Relaxed surfaces of Ti4O5 (I4/m)

Miller indices refer to the conventional cell with roughly a = 6.6 Å, c = 4.1 Å. A slab's termination, or an adsorbate's site, needn't be the most stable one. Unless it was free, the lattice is the bulk crystal's, which may come from another functional.

A (130) slab (25 O and 20 Ti atoms), relaxed in r2SCAN:
45
Lattice="4.1425 0 0 2.0713 10.4301 0 0 0 23.2159" pbc="T T F"
O 4.143 2.113 7.203
O 2.071 0.191 7.329
O 2.071 4.31 7.284
O 2.071 8.506 7.345
O 4.143 6.164 7.418
Ti 4.143 0.005 7.542
Ti 2.071 6.604 7.518
Ti 2.071 2.243 7.639
Ti 4.143 4.115 7.636
Ti 2.071 0.108 9.383
Ti 2.071 4.083 9.435
Ti 2.071 8.251 9.37
O 2.071 6.157 9.515
O 4.143 8.504 9.515
O 2.071 10.408 9.539
O 2.071 2.082 9.597
O 4.143 4.278 9.594
Ti 4.143 6.427 9.553
O 4.143 10.335 11.535
Ti 4.143 0.116 11.62
Ti 2.071 1.97 11.596
O 2.071 4.073 11.629
O 4.143 6.258 11.608
Ti 4.143 8.203 11.556
O 2.071 8.443 11.587
O 4.143 2.181 11.681
Ti 4.143 4.313 11.66
O 4.143 0.004 13.619
O 4.143 8.238 13.621
O 2.071 2.108 13.676
O 4.143 4.012 13.701
Ti 4.143 6.089 13.663
O 2.071 6.359 13.7
Ti 4.143 1.978 13.833
Ti 2.071 4.265 13.846
Ti 2.071 8.433 13.78
Ti 4.143 8.401 15.58
Ti 2.071 10.273 15.577
Ti 2.071 2.081 15.673
Ti 2.071 5.912 15.698
O 4.143 6.352 15.798
O 4.143 1.895 15.887
O 2.071 4.01 15.871
O 2.071 8.206 15.932
O 4.143 10.403 16.013
